Relaxed surfaces of AgNdCl4 (P3)

Miller indices refer to the conventional cell with roughly a = 7.5 Å, c = 8.6 Å. A slab's termination, or an adsorbate's site, needn't be the most stable one. Unless it was free, the lattice is the bulk crystal's, which may come from another functional.

A (10-11) slab (9 Ag, 36 Cl and 9 Nd atoms), relaxed in r2SCAN+rVV10 with the first 22 atoms held:
54
Lattice="7.3896 0 0 3.6948 10.6894 0 0 0 30.2076" pbc="T T F"
Cl 5.432 1.635 12.196
Ag 3.695 6.507 12.926
Cl 9.896 9.18 12.886
Cl 2.887 3.622 13.03
Cl 8.152 6.249 13.142
Cl 1.151 0.799 13.315
Nd 7.39 3.468 13.318
Cl 5.702 8.33 14.022
Cl 5.445 5.023 14.783
Ag 3.695 2.135 14.985
Cl 6.226 1.836 15.42
Nd 3.695 9.843 15.419
Cl 2.876 7.098 15.671
Cl 8.196 9.687 15.725
Cl 8.572 4.233 15.84
Nd 7.39 6.882 15.869
Cl 1.972 0.998 16.541
Ag 3.695 4.619 16.841
Cl 5.432 8.493 17.322
Cl 6.201 5.348 18.012
Ag 7.39 2.676 18.052
Cl 10.276 10.48 18.156
Cl 2.6 2.155 7.792
Cl 6.731 7.586 7.753
Cl 4.35 9.916 7.937
Cl 4.975 4.71 8.073
Ag 7.15 10.325 8.131
Nd 4.082 7.261 8.54
Cl 5.696 1.385 8.866
Ag 7.21 5.798 9.585
Cl 9.24 8.755 9.617
Cl 2.389 5.544 9.993
Nd 3.714 2.925 10.117
Cl 8.18 2.816 10.621
Nd 7.36 0.076 10.683
Cl 2.86 0.185 10.703
Cl 4.956 8.065 10.908
Cl 5.625 4.831 11.413
Ag 7.534 8.431 11.684
Cl 4.443 2.358 18.197
Nd 7.367 10.286 18.448
Cl 8.529 7.687 18.505
Cl 2.369 4.792 19.144
Cl 1.874 1.249 19.984
Nd 7.548 5.887 20.548
Cl 6.671 3.148 20.594
Cl 6.094 8.554 20.566
Ag 7.169 0.032 20.744
Nd 3.865 3.166 20.817
Ag 3.799 7.904 20.948
Cl 4.721 0.444 21.186
Cl 5.032 5.576 21.824
Cl 9.051 7.678 21.988
Cl 1.855 4.19 22.364

A (2-1-11) slab (12 Ag, 48 Cl and 12 Nd atoms), relaxed in r2SCAN+rVV10 with the first 26 atoms held:
72
Lattice="11.3099 0 0 4.0677 10.5531 0 0 0 28.6792" pbc="T T F"
Cl 5.657 6.867 12.074
Nd 6.504 9.638 12.222
Cl 11.609 10.305 12.325
Cl 14.924 9.55 12.46
Cl 4.53 3.749 12.838
Cl 7.797 3.058 12.981
Nd 1.614 3.695 13.055
Cl 13.79 6.486 13.164
Cl 8.892 9.1 13.819
Nd 5.692 1.319 13.926
Ag 12.121 8.318 13.898
Cl 2.793 1.265 14.134
Cl 10.839 2.005 14.087
Cl 7.857 6 14.545
Cl 11.081 5.258 14.673
Ag 4.943 5.98 14.797
Cl 5.769 8.784 14.884
Ag 14.469 9.929 15.127
Cl 8.071 0.762 15.467
Nd 8.918 3.533 15.614
Cl 2.713 4.2 15.717
Cl 6.028 3.445 15.852
Cl 11.011 8.197 16.23
Cl 2.969 7.506 16.374
Nd 8.096 8.143 16.447
Cl 4.895 0.381 16.557
Cl 10.162 7.756 7.81
Cl 13.457 6.724 7.885
Cl 4.406 0.2 8.053
Cl 11.631 2.82 8.08
Ag 7.399 7.326 8.599
Ag 2.39 1.439 8.751
Cl 8.621 4.913 8.88
Cl 5.216 5.83 8.908
Nd 11.327 5.417 8.995
Cl 13.378 9.888 9.277
Cl 7.215 1.96 9.563
Cl 5.493 9.199 9.556
Nd 10.526 9.83 9.707
Ag 9.895 1.888 9.983
Ag 5.503 3.709 10.27
Nd 3.347 7.473 10.344
Cl 2.445 4.621 10.431
Cl 11.773 7.428 10.863
Cl 8.524 8.104 10.87
Cl 1.313 1.542 11.228
Cl 4.565 0.829 11.344
Ag 7.711 5.254 11.342
Cl 10.592 4.248 11.485
Ag 2.445 1.78 16.762
Nd 12.222 5.798 17.223
Cl 11.35 3.026 17.515
Cl 9.37 5.719 17.601
Cl 6.061 6.531 17.629
Cl 5.969 9.916 17.913
Cl 14.077 10.314 17.952
Ag 4.802 3.167 18.066
Cl 8.006 2.725 18.264
Ag 11.15 10.51 18.377
Cl 3.216 5.095 18.953
Nd 3.907 7.867 18.955
Cl 8.935 8.707 19.198
Cl 12.477 7.558 19.393
Nd 10.049 1.784 19.903
Cl 4.769 1.529 20.031
Ag 8.039 5.865 19.965
Nd 6.896 10.264 20.383
Cl 1.489 2.12 20.521
Cl 6.212 7.492 20.834
Cl 8.01 0.407 20.884
Cl 9.657 4.236 21.022
Cl 4.091 9.832 21.022

A (11-20) slab (9 Ag, 36 Cl and 9 Nd atoms), relaxed in r2SCAN+rVV10 with the first 22 atoms held:
54
Lattice="8.562 0 0 0 12.7991 0 0 0 26.3825" pbc="T T F"
Cl 1.079 4.509 11.233
Cl 5.379 4.465 11.22
Cl 3.273 1.92 11.49
Cl 7.47 1.928 11.455
Cl 3.273 6.901 11.989
Cl 7.47 6.927 12.013
Cl 7.47 10.343 12.369
Cl 3.273 10.378 12.358
Ag 1.988 0 13.177
Ag 7.449 0 13.177
Nd 3.218 4.266 13.177
Nd 7.519 4.266 13.177
Ag 1.156 8.533 13.177
Nd 5.321 8.533 13.177
Cl 1.079 2.461 13.94
Cl 5.379 2.472 13.984
Cl 5.379 5.862 14.328
Cl 1.079 5.829 14.36
Cl 1.079 10.908 14.928
Cl 5.379 10.864 14.915
Cl 7.47 8.327 15.15
Cl 3.273 8.32 15.185
Cl 7.418 8.538 7.824
Cl 3.326 8.651 7.775
Cl 7.168 0.18 8.098
Cl 3.505 0.274 8.136
Cl 7.353 3.845 8.535
Cl 3.431 3.928 8.522
Ag 3.421 6.463 9.178
Ag 7.368 6.371 9.279
Nd 5.357 2.062 9.477
Ag 1.164 2.474 9.499
Nd 7.503 10.616 9.565
Nd 3.227 10.669 9.584
Cl 1.101 8.972 10.231
Cl 5.352 8.874 10.314
Cl 1.068 12.315 10.394
Cl 5.378 12.209 10.708
Cl 3.2 0.474 15.781
Cl 7.528 0.492 15.76
Cl 7.311 3.948 16.108
Cl 3.356 3.952 16.164
Ag 1.292 6.673 16.741
Nd 5.336 1.963 16.792
Nd 3.219 10.676 16.843
Nd 7.569 10.676 16.871
Ag 1.103 3.897 17.208
Ag 6.927 6.652 17.228
Cl 1.155 8.962 17.847
Cl 5.516 8.934 17.88
Cl 1.091 12.06 18.195
Cl 5.379 12.183 18.154
Cl 0.091 5.632 18.797
Cl 5.36 3.038 19.103
